Relaxed structures: Im-3m Fe(110) on Pnma MoO3(100)

8 cells of Fe(110) on 3 of MoO3(100), with [1-10] along [001]; the film is strained by −3.1% and −3.4% in the plane and +3.6% along its normal. The learned potential PET-MAD placed the film on the substrate, for up to three pairs of terminations. DFT then relaxed up to 6 Å on each side of the interface, with the rest of the substrate held and the rest of the film rigid, and the same atoms of each slab alone.

The strained slab of Im-3m Fe(110) alone (Fe48), relaxed in r2SCAN+rVV10:
48
Lattice="0 3.9015 0 -11.0606 0 0 0 0 24" pbc="T T F"
Fe -10.587 1.122 6.84
Fe -7.822 1.122 6.84
Fe -5.057 1.122 6.84
Fe -2.292 1.122 6.84
Fe -9.205 3.073 6.84
Fe -6.44 3.073 6.84
Fe -3.675 3.073 6.84
Fe -0.909 3.073 6.84
Fe -9.205 1.122 8.897
Fe -6.44 1.122 8.897
Fe -3.675 1.122 8.897
Fe -0.909 1.122 8.897
Fe -10.587 3.073 8.897
Fe -7.822 3.073 8.897
Fe -5.057 3.073 8.897
Fe -2.292 3.073 8.897
Fe -10.587 1.122 10.97
Fe -7.822 1.122 10.97
Fe -5.057 1.122 10.97
Fe -2.292 1.122 10.97
Fe -9.205 3.073 10.97
Fe -6.44 3.073 10.97
Fe -3.675 3.073 10.97
Fe -0.909 3.073 10.97
Fe -9.205 1.122 13.046
Fe -6.44 1.122 13.046
Fe -3.675 1.122 13.046
Fe -0.909 1.122 13.046
Fe -10.587 3.073 13.046
Fe -7.822 3.073 13.046
Fe -5.057 3.073 13.046
Fe -2.292 3.073 13.046
Fe -10.587 1.122 15.137
Fe -7.822 1.122 15.137
Fe -5.057 1.122 15.137
Fe -2.292 1.122 15.137
Fe -9.205 3.073 15.137
Fe -6.44 3.073 15.137
Fe -3.675 3.073 15.137
Fe -0.909 3.073 15.137
Fe -9.205 1.122 17.228
Fe -6.44 1.122 17.228
Fe -3.675 1.122 17.228
Fe -0.909 1.122 17.228
Fe -10.587 3.073 17.228
Fe -7.822 3.073 17.228
Fe -5.057 3.073 17.228
Fe -2.292 3.073 17.228
